Relaxed structures: P63/mmc WSe2(0001) on Pnma SrZnO2(001)

2 cells of WSe2(0001) on 1 of SrZnO2(001), with [11-20] along [010]; the film is strained by +1.3% and +1.0% in the plane and −0.3% along its normal. The learned potential PET-MAD placed the film on the substrate, for up to three pairs of terminations. DFT then relaxed up to 6 Å on each side of the interface, with the rest of the substrate held and the rest of the film rigid, and the same atoms of each slab alone.

The interface (16 O, 16 Se, 8 Sr, 8 W and 8 Zn atoms), relaxed in r2SCAN+rVV10:
56
Lattice="3.3329 0 0 0 5.7911 0 0 0 60.48" pbc="T T F"
O 2.5 4.408 6.974
Zn 0.834 3.937 7.672
Sr 2.5 0.884 7.927
O 0.832 2.442 8.973
O 0.831 5.423 9.297
Sr 2.5 3.903 10.411
Zn 0.834 1.105 10.534
O 2.501 1.493 11.51
O 0.833 4.286 12.398
Sr 0.833 1.783 13.429
Zn 2.5 4.606 13.415
O 2.5 0.29 14.685
O 2.5 3.185 14.857
Zn 2.5 1.711 16.126
Sr 0.833 4.679 16.112
O 0.833 1.391 17.144
O 2.5 4.4 18.057
Sr 2.5 1.112 19.088
Zn 0.833 4.08 19.074
O 0.833 2.606 20.343
O 0.833 5.501 20.516
Zn 0.833 1.185 21.785
Sr 2.5 4.008 21.771
O 2.5 1.505 22.803
O 0.832 4.285 23.692
Zn 2.498 4.69 24.668
Sr 0.832 1.882 24.77
O 2.498 0.364 25.913
O 2.498 3.348 26.221
Sr 0.831 4.869 27.312
Zn 2.497 1.832 27.482
O 0.831 1.365 28.197
Se 2.489 0.316 30.544
Se 0.823 3.257 30.527
W 2.489 2.267 32.164
W 0.823 5.167 32.208
Se 2.489 0.354 33.846
Se 0.822 3.222 33.828
Se 0.822 1.313 37.168
Se 2.488 4.208 37.168
W 2.489 2.279 38.823
W 0.822 5.174 38.823
Se 0.821 1.312 40.477
Se 2.487 4.207 40.477
Se 2.487 2.281 43.695
Se 0.821 5.176 43.695
W 0.821 1.315 45.348
W 2.487 4.21 45.348
Se 2.488 2.282 47.001
Se 0.822 5.177 47.001
Se 0.826 1.302 50.325
Se 2.493 4.198 50.325
W 2.492 2.268 51.973
W 0.826 5.163 51.973
Se 0.827 1.301 53.624
Se 2.494 4.197 53.624

The strained slab of P63/mmc WSe2(0001) alone (16 Se and 8 W atoms), relaxed in r2SCAN+rVV10:
24
Lattice="3.3329 0 0 0 5.7911 0 0 0 36" pbc="T T F"
Se 2.485 0.337 6.481
Se 0.818 3.233 6.481
W 2.485 2.267 8.132
W 0.818 5.162 8.132
Se 2.485 0.338 9.782
Se 0.818 3.233 9.782
Se 0.819 1.308 13.02
Se 2.486 4.203 13.02
W 2.486 2.274 14.675
W 0.82 5.169 14.675
Se 0.818 1.307 16.329
Se 2.485 4.202 16.329
Se 2.485 2.276 19.547
Se 0.818 5.171 19.547
W 0.818 1.31 21.2
W 2.485 4.205 21.2
Se 2.485 2.277 22.853
Se 0.819 5.172 22.853
Se 0.824 1.297 26.177
Se 2.49 4.193 26.177
W 2.49 2.263 27.825
W 0.823 5.158 27.825
Se 0.825 1.296 29.476
Se 2.491 4.192 29.476
